Relaxed surfaces of TbAsS (Pnma)

Miller indices refer to the conventional cell with roughly a = 16.9 Å, b = 3.8 Å, c = 3.9 Å. A slab's termination, or an adsorbate's site, needn't be the most stable one. Unless it was free, the lattice is the bulk crystal's, which may come from another functional.

A (211) slab (16 As, 16 S and 16 Tb atoms), relaxed in r2SCAN:
48
Lattice="5.4331 0 0 -0.0548 17.8694 0 0 0 24.3066" pbc="T T F"
S 4.143 2.167 7.776
S 1.399 11.115 7.834
Tb 1.428 1.6 8.002
Tb 4.117 10.515 8.076
As 0.154 16.568 8.332
As 2.609 16.569 8.332
As 0.189 7.709 8.35
As 2.628 7.713 8.351
S 1.422 4.238 8.524
S 4.111 13.139 8.628
Tb 4.137 4.834 8.791
Tb 1.392 13.753 8.867
Tb 4.147 0.719 10.28
Tb 1.403 9.63 10.366
S 1.429 1.41 10.59
As 2.897 6.905 10.662
As 5.359 6.905 10.663
S 4.118 10.31 10.673
As 2.865 15.887 10.695
As 5.333 15.889 10.695
S 4.139 3.461 11.135
S 1.396 12.375 11.205
Tb 1.421 4.19 11.323
Tb 4.11 13.088 11.413
Tb 1.377 17.695 12.894
Tb 4.122 8.725 12.983
S 4.147 0.539 13.102
S 1.404 9.453 13.172
S 1.424 2.605 13.633
As 0.184 6.009 13.644
As 2.646 6.009 13.645
As 0.155 14.894 13.612
As 2.623 14.897 13.612
S 4.114 11.504 13.717
Tb 4.14 3.284 13.94
Tb 1.396 12.196 14.026
Tb 4.096 17.031 15.44
Tb 1.406 8.08 15.515
S 1.377 17.644 15.678
S 4.121 8.676 15.783
As 2.914 5.201 15.956
As 5.354 5.205 15.956
As 2.879 14.215 15.974
As 5.334 14.216 15.975
Tb 1.425 2.399 16.231
Tb 4.115 11.314 16.304
S 4.144 1.8 16.473
S 1.4 10.747 16.531

A (100) slab (4 As, 4 S and 4 Tb atoms), relaxed in r2SCAN:
12
Lattice="3.8224 0 0 0 3.8611 0 0 0 30.2598" pbc="T T F"
S 0.956 2.864 7.612
Tb 2.867 0.924 8.418
As 2.867 2.757 10.848
As 0.956 1.099 10.899
Tb 0.956 2.94 13.354
S 2.867 1 14.058
S 0.956 2.93 16.202
Tb 2.867 1.009 16.906
As 0.956 0.826 19.412
As 2.867 3.029 19.361
Tb 0.956 2.855 21.841
S 2.867 0.933 22.647

A (011) slab (16 As, 16 S and 16 Tb atoms), relaxed in r2SCAN:
48
Lattice="5.4331 0 0 0 17.0235 0 0 0 26.3319" pbc="T T F"
S 4.157 3.128 7.699
S 1.44 5.383 7.699
Tb 1.44 2.658 8.068
Tb 4.157 5.854 8.068
As 0.212 0.011 9.176
As 2.668 0.011 9.176
As 2.929 8.501 9.176
As 5.385 8.501 9.176
S 1.44 11.724 10.36
S 4.157 13.812 10.36
Tb 4.157 2.452 10.506
Tb 1.44 6.06 10.506
Tb 4.157 11.058 10.47
Tb 1.44 14.477 10.47
S 1.44 3.218 10.589
S 4.157 5.294 10.589
As 2.921 0.016 11.642
As 5.393 0.016 11.642
As 0.204 8.495 11.642
As 2.677 8.495 11.642
Tb 1.44 10.986 13.051
S 4.157 11.678 13.109
S 1.44 13.857 13.109
Tb 4.157 14.55 13.051
S 4.157 3.166 13.223
S 1.44 5.346 13.223
Tb 1.44 2.474 13.281
Tb 4.157 6.038 13.281
As 2.921 8.528 14.69
As 5.393 8.528 14.69
As 0.204 17.007 14.69
As 2.677 17.007 14.69
S 1.44 11.73 15.743
S 4.157 13.806 15.743
Tb 4.157 10.964 15.826
Tb 1.44 14.572 15.826
Tb 4.157 2.546 15.862
Tb 1.44 5.966 15.862
S 1.44 3.212 15.972
S 4.157 5.3 15.972
As 0.212 8.523 17.156
As 2.669 8.523 17.156
As 2.929 17.013 17.156
As 5.385 17.013 17.156
Tb 1.44 11.169 18.264
Tb 4.157 14.366 18.264
S 4.157 11.64 18.633
S 1.44 13.895 18.633
